Relaxed structures from a DFT study of an N vacancy near the interface of pseudomorphic Al0.25Ga0.75N on GaN(0001)

They can include metastable forms and reference structures, such as a clean host or a free molecule. Learned potentials proposed many of the starting structures, and made any amorphous part.

A periodic cell (Al40Ga280N319, net moment 1 μB), relaxed in HSE06:
639
Lattice="12.7344 11.0283 0 -12.7344 11.0283 0 0 0 25.7721" pbc="T T T"
N 0 1.841 0.71
N -4.778 4.595 0.711
N -1.59 4.595 0.71
N 1.589 4.594 0.711
N 4.777 4.595 0.713
N -6.367 7.353 0.667
N -3.184 7.355 0.712
N 0 7.353 0.668
N 3.183 7.355 0.713
N 6.367 7.353 0.669
N -11.141 10.109 0.71
N -7.962 10.109 0.711
N -4.774 10.109 0.713
N -1.594 10.109 0.713
N 1.593 10.109 0.713
N 4.773 10.109 0.713
N 7.96 10.109 0.711
N 11.141 10.109 0.709
N -9.551 12.867 0.667
N -6.367 12.869 0.713
N -3.183 12.867 0.669
N 0 12.869 0.713
N 3.183 12.867 0.668
N 6.367 12.87 0.711
N 9.551 12.867 0.665
N -4.777 15.623 0.714
N -1.59 15.623 0.712
N 1.59 15.623 0.711
N 4.777 15.624 0.711
N -3.184 18.383 0.712
N 0 18.382 0.665
N 3.183 18.384 0.71
Ga -3.184 3.671 1.333
Ga -0.001 3.677 1.347
Ga 3.183 3.671 1.335
Ga -4.781 6.437 1.335
Ga -1.587 6.436 1.335
Ga 1.586 6.436 1.335
Ga 4.78 6.436 1.336
Ga -9.551 9.191 1.347
Ga -6.368 9.186 1.335
Ga -3.184 9.191 1.349
Ga 0 9.185 1.336
Ga 3.183 9.191 1.349
Ga 6.367 9.186 1.335
Ga 9.551 9.191 1.346
Ga -11.138 11.951 1.334
Ga -7.964 11.951 1.335
Ga -4.771 11.95 1.336
Ga -1.597 11.95 1.336
Ga 1.596 11.951 1.336
Ga 4.77 11.951 1.335
Ga 7.963 11.951 1.334
Ga 11.137 11.951 1.333
Ga -6.368 14.705 1.349
Ga -3.183 14.699 1.336
Ga 0 14.705 1.348
Ga 3.183 14.7 1.335
Ga 6.367 14.706 1.347
Ga -4.78 17.465 1.336
Ga -1.587 17.465 1.334
Ga 1.587 17.465 1.333
Ga 4.78 17.465 1.334
Ga 0 20.214 1.333
N -3.185 3.675 3.291
N -0.002 3.676 3.3
N 3.182 3.674 3.293
N -4.779 6.435 3.293
N -1.592 6.434 3.293
N 1.588 6.434 3.293
N 4.775 6.434 3.294
N -9.552 9.19 3.3
N -6.369 9.188 3.293
N -3.185 9.19 3.302
N -0.002 9.188 3.294
N 3.182 9.19 3.302
N 6.365 9.188 3.293
N 9.549 9.19 3.299
N -11.142 11.948 3.292
N -7.962 11.948 3.293
N -4.775 11.948 3.294
N -1.595 11.948 3.294
N 1.592 11.948 3.294
N 4.772 11.948 3.293
N 7.959 11.949 3.292
N 11.139 11.949 3.291
N -6.369 14.704 3.302
N -3.185 14.702 3.294
N -0.001 14.704 3.301
N 3.182 14.702 3.292
N 6.366 14.705 3.3
N -4.779 17.462 3.294
N -1.592 17.462 3.292
N 1.589 17.462 3.291
N 4.776 17.463 3.292
N -0.002 20.216 3.291
Ga -0.002 1.837 3.928
Ga -4.776 4.596 3.929
Ga -1.595 4.596 3.929
Ga 1.591 4.596 3.929
Ga 4.773 4.595 3.931
Ga -6.369 7.353 3.933
Ga -3.185 7.351 3.93
Ga -0.002 7.352 3.934
Ga 3.182 7.351 3.931
Ga 6.365 7.352 3.934
Ga -11.145 10.11 3.928
Ga -7.96 10.11 3.929
Ga -4.778 10.11 3.931
Ga -1.592 10.109 3.931
Ga 1.589 10.109 3.931
Ga 4.774 10.11 3.93
Ga 7.956 10.11 3.928
Ga 11.141 10.11 3.927
Ga -9.553 12.866 3.933
Ga -6.369 12.865 3.931
Ga -3.185 12.866 3.934
Ga -0.001 12.865 3.93
Ga 3.182 12.866 3.933
Ga 6.365 12.866 3.929
Ga 9.548 12.867 3.931
Ga -4.776 15.623 3.931
Ga -1.594 15.624 3.929
Ga 1.591 15.624 3.929
Ga 4.773 15.624 3.929
Ga -3.185 18.379 3.928
Ga -0.002 18.38 3.931
Ga 3.182 18.379 3.928
N -0.004 1.837 5.886
N -4.778 4.596 5.886
N -1.595 4.595 5.886
N 1.59 4.595 5.887
N 4.772 4.594 5.889
N -6.37 7.352 5.889
N -3.186 7.351 5.888
N -0.002 7.351 5.89
N 3.181 7.35 5.889
N 6.364 7.351 5.889
N -11.146 10.108 5.886
N -7.961 10.109 5.886
N -4.779 10.109 5.889
N -1.594 10.108 5.888
N 1.589 10.108 5.888
N 4.772 10.109 5.887
N 7.955 10.109 5.885
N 11.139 10.108 5.883
N -9.554 12.865 5.889
N -6.37 12.865 5.889
N -3.187 12.864 5.89
N -0.003 12.865 5.888
N 3.181 12.866 5.889
N 6.364 12.866 5.886
N 9.546 12.867 5.886
N -4.779 15.622 5.888
N -1.595 15.622 5.886
N 1.59 15.623 5.886
N 4.772 15.623 5.886
N -3.187 18.379 5.885
N -0.003 18.378 5.886
N 3.181 18.379 5.886
Ga -3.187 3.676 6.522
Ga -0.003 3.677 6.521
Ga 3.18 3.675 6.524
Ga -4.778 6.433 6.524
Ga -1.595 6.433 6.524
Ga 1.589 6.431 6.525
Ga 4.772 6.431 6.525
Ga -9.553 9.189 6.521
Ga -6.37 9.19 6.525
Ga -3.186 9.19 6.525
Ga -0.003 9.189 6.525
Ga 3.181 9.189 6.524
Ga 6.364 9.19 6.523
Ga 9.547 9.189 6.52
Ga -11.147 11.946 6.521
Ga -7.962 11.946 6.523
Ga -4.779 11.946 6.526
Ga -1.594 11.946 6.524
Ga 1.589 11.946 6.524
Ga 4.773 11.946 6.523
Ga 7.955 11.946 6.521
Ga 11.138 11.946 6.518
Ga -6.371 14.703 6.526
Ga -3.186 14.703 6.523
Ga -0.002 14.703 6.523
Ga 3.181 14.704 6.523
Ga 6.364 14.704 6.522
Ga -4.778 17.46 6.523
Ga -1.595 17.46 6.521
Ga 1.59 17.46 6.521
Ga 4.773 17.461 6.523
Ga -0.004 20.217 6.518
N -3.188 3.677 8.478
N -0.004 3.678 8.479
N 3.179 3.674 8.481
N -4.779 6.434 8.48
N -1.596 6.433 8.481
N 1.589 6.429 8.482
N 4.771 6.429 8.482
N -9.552 9.188 8.479
N -6.372 9.191 8.482
N -3.188 9.19 8.484
N -0.003 9.188 8.481
N 3.18 9.187 8.483
N 6.362 9.188 8.479
N 9.545 9.188 8.478
N -11.149 11.945 8.478
N -7.964 11.946 8.481
N -4.781 11.946 8.483
N -1.595 11.945 8.481
N 1.588 11.945 8.48
N 4.771 11.946 8.479
N 7.953 11.946 8.477
N 11.135 11.945 8.473
N -6.372 14.702 8.486
N -3.187 14.702 8.479
N -0.003 14.703 8.481
N 3.181 14.704 8.479
N 6.364 14.704 8.481
N -4.78 17.459 8.479
N -1.597 17.458 8.477
N 1.589 17.46 8.477
N 4.772 17.461 8.479
N -0.007 20.215 8.473
Ga -0.01 1.837 9.106
Ga -4.778 4.596 9.117
Ga -1.597 4.595 9.116
Ga 1.59 4.593 9.119
Ga 4.769 4.592 9.121
Ga -0.003 7.35 9.117
Ga 3.179 7.349 9.119
Ga 6.363 7.35 9.114
Ga -6.371 7.353 9.116
Ga -3.187 7.35 9.118
Ga -11.15 10.103 9.105
Ga -7.962 10.11 9.119
Ga -4.781 10.108 9.119
Ga -1.594 10.108 9.118
Ga 1.587 10.108 9.118
Ga 4.772 10.108 9.116
Ga 7.953 10.108 9.114
Ga 11.137 10.108 9.11
Ga -9.556 12.864 9.111
Ga -6.373 12.862 9.121
Ga -3.187 12.864 9.115
Ga -0.003 12.863 9.117
Ga 3.18 12.865 9.114
Ga 6.362 12.864 9.115
Ga 9.544 12.866 9.11
Ga -4.778 15.622 9.116
Ga -1.596 15.621 9.115
Ga 1.59 15.623 9.116
Ga 4.771 15.623 9.116
Ga -3.188 18.377 9.114
Ga -0.005 18.377 9.11
Ga 3.18 18.377 9.115
N -0.017 1.837 11.06
N -4.778 4.599 11.074
N -1.598 4.596 11.073
N 1.594 4.589 11.08
N 4.764 4.589 11.082
N -3.187 7.349 11.076
N -0.001 7.347 11.072
N 3.179 7.345 11.076
N 6.362 7.348 11.068
N -6.372 7.356 11.072
N -11.153 10.097 11.06
N -7.963 10.115 11.08
N -4.783 10.109 11.077
N -1.592 10.107 11.076
N 1.586 10.108 11.075
N 4.773 10.108 11.073
N 7.95 10.109 11.071
N 11.137 10.108 11.066
N -9.563 12.86 11.07
N -6.378 12.859 11.082
N -3.188 12.863 11.069
N -0.003 12.861 11.074
N 3.179 12.865 11.068
N 6.361 12.864 11.072
N 9.541 12.867 11.064
N -4.777 15.621 11.073
N -1.598 15.621 11.072
N 1.591 15.623 11.073
N 4.77 15.625 11.073
N -3.189 18.375 11.071
N -0.006 18.374 11.063
N 3.18 18.377 11.072
Ga -3.189 3.674 11.711
Ga -0.006 3.674 11.699
Ga 3.178 3.662 11.72
Ga -4.782 6.436 11.714
Ga -1.593 6.433 11.714
Ga 1.588 6.427 11.719
Ga 4.773 6.431 11.713
Ga -9.557 9.189 11.699
Ga -6.374 9.191 11.719
Ga -3.187 9.189 11.703
Ga -0.002 9.183 11.715
Ga 3.18 9.187 11.702
Ga 6.362 9.185 11.711
Ga 9.543 9.187 11.696
Ga -11.165 11.935 11.677
Ga -4.777 11.946 11.714
Ga -1.596 11.945 11.713
Ga 1.591 11.946 11.712
Ga 4.769 11.947 11.711
Ga 7.953 11.947 11.709
Ga 11.128 11.945 11.704
Ga -7.974 11.95 11.72
Ga -6.369 14.703 11.702
Ga -3.186 14.699 11.712
Ga -0.003 14.702 11.7
Ga 3.181 14.701 11.711
Ga 6.363 14.705 11.7
Ga -4.781 17.46 11.711
Ga -1.595 17.458 11.709
Ga 1.586 17.461 11.71
Ga 4.774 17.463 11.713
Ga -0.011 20.21 11.704
N -0.001 3.673 13.647
N -9.555 9.194 13.647
N 3.181 9.184 13.65
N 9.541 9.187 13.644
N -11.16 11.939 13.63
N -6.366 14.704 13.647
N 0 14.703 13.648
N 6.364 14.707 13.649
N -3.188 3.643 13.672
N 3.181 3.608 13.705
N -1.563 6.449 13.674
N 1.565 6.432 13.682
N 4.802 6.443 13.672
N -4.812 6.458 13.676
N 0.001 9.147 13.676
N -6.381 9.169 13.682
N -3.187 9.191 13.651
N 6.362 9.153 13.671
N -8.018 11.979 13.705
N -4.751 11.965 13.673
N -1.622 11.96 13.673
N 1.621 11.962 13.673
N 4.741 11.963 13.672
N 7.979 11.964 13.669
N 11.093 11.96 13.662
N -3.184 14.666 13.672
N 3.183 14.67 13.672
N -4.809 17.476 13.671
N -1.568 17.473 13.669
N 1.559 17.48 13.671
N 4.803 17.483 13.673
N -0.016 20.174 13.662
Al -9.623 12.824 14.246
Ga -0.028 1.836 14.28
Ga -4.781 4.599 14.29
Ga -1.591 4.593 14.29
Ga 1.592 4.575 14.31
Ga 4.783 4.589 14.296
Al 0.004 7.341 14.28
Ga 3.184 7.348 14.293
Al -6.374 7.363 14.279
Ga -3.184 7.354 14.291
Al 6.365 7.35 14.276
Ga -11.159 10.089 14.28
Ga -7.976 10.121 14.309
Ga -4.777 10.111 14.293
Ga -1.593 10.104 14.291
Ga 1.593 10.105 14.29
Ga 4.77 10.107 14.29
Ga 7.954 10.108 14.287
Ga 11.13 10.105 14.283
Ga -6.367 12.875 14.296
Al -3.183 12.864 14.277
Ga 0 12.866 14.289
Al 3.181 12.866 14.275
Ga 6.361 12.87 14.289
Al 9.539 12.867 14.273
Ga -4.774 15.622 14.291
Ga -1.591 15.619 14.289
Ga 1.59 15.623 14.289
Ga 4.775 15.626 14.289
Ga -3.187 18.38 14.288
Al -0.007 18.375 14.273
Ga 3.181 18.386 14.29
N -0.037 1.871 16.23
N -4.805 4.589 16.246
N -1.547 4.576 16.246
N 4.848 4.609 16.241
N 0.019 7.329 16.175
N -6.376 7.382 16.174
N -3.179 7.387 16.247
N 3.187 7.384 16.248
N 6.375 7.363 16.17
N -11.135 10.062 16.23
N -4.743 10.095 16.248
N -1.615 10.084 16.248
N 1.624 10.089 16.246
N 4.743 10.093 16.246
N 7.987 10.097 16.244
N 11.102 10.09 16.239
N -6.318 12.921 16.241
N -3.167 12.864 16.171
N 0.007 12.902 16.246
N 3.184 12.869 16.17
N 6.362 12.907 16.245
N 9.539 12.871 16.167
N -4.786 15.614 16.246
N -1.555 15.604 16.245
N 1.566 15.612 16.245
N 4.807 15.615 16.246
N -3.181 18.418 16.244
N -0.005 18.374 16.167
N 3.189 18.433 16.245
N 1.625 4.509 16.263
N -8.016 10.182 16.263
Ga -11.113 11.965 16.737
Ga -3.179 3.672 16.846
Al 0.017 3.661 16.844
Ga -4.788 6.452 16.848
Al -9.556 9.216 16.843
Al -3.182 9.189 16.847
Ga 0.009 9.168 16.849
Al 3.184 9.188 16.847
Ga 6.368 9.188 16.85
Al 9.545 9.191 16.843
Ga -1.587 11.947 16.85
Ga 11.119 11.947 16.847
Ga 1.603 11.95 16.849
Ga 4.767 11.954 16.849
Ga 7.96 11.956 16.848
Al -6.343 14.717 16.848
Al 0.006 14.706 16.845
Ga 3.186 14.701 16.849
Al 6.368 14.711 16.844
Ga -4.778 17.471 16.85
Ga -1.585 17.463 16.848
Ga 1.587 17.475 16.846
Ga 4.782 17.477 16.849
Ga -0.016 20.204 16.847
Ga 3.303 3.577 16.873
Ga -1.579 6.433 16.85
Ga 1.61 6.401 16.853
Ga 4.793 6.451 16.853
Ga -6.385 9.223 16.852
Ga -4.749 11.952 16.853
Ga -7.986 12.101 16.872
Ga -3.173 14.694 16.85
N 0.004 3.678 18.734
N -9.548 9.196 18.734
N -3.181 9.192 18.739
N 3.186 9.19 18.739
N 9.55 9.193 18.736
N -11.09 11.979 18.744
N -6.357 14.71 18.741
N 0.005 14.706 18.737
N 6.368 14.708 18.737
N -3.182 3.642 18.803
N 3.194 3.646 18.831
N 1.565 6.448 18.806
N -4.808 6.457 18.805
N -1.557 6.452 18.807
N 4.814 6.457 18.81
N -6.367 9.161 18.806
N 0.004 9.15 18.806
N 6.369 9.157 18.807
N -7.981 11.973 18.83
N -4.735 11.969 18.81
N -1.618 11.965 18.807
N 1.628 11.966 18.807
N 4.744 11.968 18.806
N 7.992 11.97 18.805
N 11.111 11.967 18.803
N -3.176 14.668 18.808
N 3.186 14.67 18.806
N -4.804 17.484 18.808
N -1.557 17.482 18.806
N 1.561 17.485 18.803
N 4.808 17.486 18.806
N -0.001 20.185 18.803
Ga 0.013 1.843 19.385
Ga -4.78 4.596 19.407
Ga -1.581 4.59 19.407
Ga 1.589 4.59 19.409
Ga 4.796 4.598 19.419
Al 0.005 7.349 19.407
Al -6.367 7.359 19.407
Ga -3.181 7.361 19.41
Ga 3.187 7.36 19.413
Al 6.372 7.357 19.412
Ga -11.133 10.121 19.385
Ga -7.965 10.111 19.408
Ga -4.766 10.109 19.412
Ga -1.594 10.104 19.41
Ga 1.601 10.105 19.411
Ga 4.77 10.107 19.411
Ga 7.967 10.11 19.41
Ga 11.136 10.108 19.408
Al -9.547 12.87 19.408
Ga -6.354 12.882 19.419
Al -3.176 12.868 19.412
Ga 0.005 12.876 19.411
Al 3.186 12.869 19.409
Ga 6.368 12.878 19.41
Al 9.553 12.87 19.407
Ga -4.772 15.624 19.413
Ga -1.579 15.622 19.411
Ga 1.588 15.624 19.409
Ga 4.784 15.625 19.409
Ga -3.18 18.392 19.411
Al 0.002 18.385 19.407
Ga 3.184 18.395 19.407
N -6.366 7.356 21.297
N 0.003 7.352 21.298
N 6.37 7.355 21.302
N -9.552 12.866 21.299
N -3.179 12.868 21.302
N 3.185 12.869 21.299
N 9.552 12.869 21.297
N 0.002 18.383 21.297
N 0.006 1.874 21.351
N -4.806 4.579 21.366
N -1.557 4.577 21.366
N 1.561 4.578 21.369
N 4.814 4.58 21.375
N -3.181 7.391 21.368
N 3.186 7.391 21.37
N -11.109 10.098 21.351
N -7.99 10.093 21.368
N -4.741 10.092 21.37
N -1.621 10.091 21.369
N 1.626 10.092 21.369
N 4.745 10.093 21.369
N 7.993 10.094 21.369
N 11.111 10.093 21.366
N -6.361 12.908 21.375
N 0.003 12.906 21.369
N 6.368 12.906 21.368
N -4.802 15.608 21.372
N -1.556 15.607 21.369
N 1.562 15.608 21.367
N 4.809 15.608 21.367
N -3.181 18.421 21.369
N 3.184 18.422 21.366
Ga -3.182 3.67 21.969
Al 0.003 3.674 21.966
Ga 3.186 3.669 21.969
Ga -4.782 6.44 21.97
Ga -1.582 6.437 21.97
Ga 1.586 6.437 21.972
Ga 4.786 6.441 21.975
Al -9.552 9.196 21.966
Ga -6.366 9.185 21.971
Al -3.181 9.191 21.973
Ga 0.002 9.181 21.972
Al 3.185 9.192 21.974
Ga 6.369 9.185 21.973
Al 9.552 9.193 21.972
Ga -11.135 11.953 21.969
Ga -7.965 11.954 21.969
Ga -4.763 11.953 21.975
Ga -1.595 11.952 21.973
Ga 1.602 11.953 21.972
Ga 4.77 11.954 21.972
Ga 7.968 11.955 21.971
Ga 11.139 11.955 21.964
Al -6.362 14.708 21.978
Ga -3.179 14.698 21.974
Al 0.003 14.707 21.973
Ga 3.186 14.699 21.971
Al 6.369 14.708 21.971
Ga -4.78 17.469 21.974
Ga -1.581 17.469 21.971
Ga 1.586 17.469 21.97
Ga 4.784 17.47 21.969
Ga 0.004 20.215 21.964
N -3.183 3.638 23.927
N 3.185 3.638 23.928
N 0.001 3.675 23.862
N -4.809 6.455 23.928
N -1.556 6.454 23.928
N 1.558 6.454 23.929
N 4.811 6.455 23.931
N -9.552 9.193 23.861
N -6.367 9.152 23.929
N -3.182 9.191 23.867
N 0.001 9.151 23.929
N 3.184 9.191 23.867
N 6.368 9.152 23.93
N 9.552 9.192 23.866
N -11.108 11.968 23.926
N -7.992 11.969 23.928
N -4.739 11.968 23.931
N -1.624 11.968 23.93
N 1.627 11.968 23.929
N 4.742 11.969 23.929
N 7.994 11.969 23.928
N 11.11 11.97 23.923
N -6.365 14.706 23.871
N -3.181 14.666 23.931
N 0.002 14.706 23.867
N 3.185 14.666 23.928
N 6.368 14.707 23.865
N -4.808 17.483 23.93
N -1.556 17.483 23.928
N 1.559 17.483 23.927
N 4.81 17.484 23.927
N 0.002 20.181 23.923
Ga 0 1.844 24.529
Ga -4.779 4.594 24.529
Ga -1.586 4.593 24.528
Ga 1.588 4.592 24.528
Ga 4.78 4.594 24.531
Al -6.367 7.354 24.539
Ga -3.183 7.358 24.53
Al 0.001 7.353 24.54
Ga 3.184 7.358 24.532
Al 6.368 7.354 24.541
Ga -11.138 10.109 24.529
Ga -7.964 10.109 24.528
Ga -4.77 10.107 24.531
Ga -1.595 10.107 24.531
Ga 1.597 10.108 24.531
Ga 4.772 10.108 24.531
Ga 7.964 10.109 24.53
Ga 11.14 10.109 24.526
Al -9.55 12.868 24.538
Ga -6.366 12.872 24.531
Al -3.182 12.867 24.541
Ga 0.001 12.873 24.531
Al 3.184 12.868 24.54
Ga 6.368 12.873 24.53
Al 9.552 12.868 24.537
Ga -4.777 15.623 24.533
Ga -1.586 15.623 24.531
Ga 1.589 15.623 24.53
Ga 4.78 15.623 24.529
Ga -3.182 18.388 24.531
Al 0.001 18.383 24.537
Ga 3.184 18.389 24.528
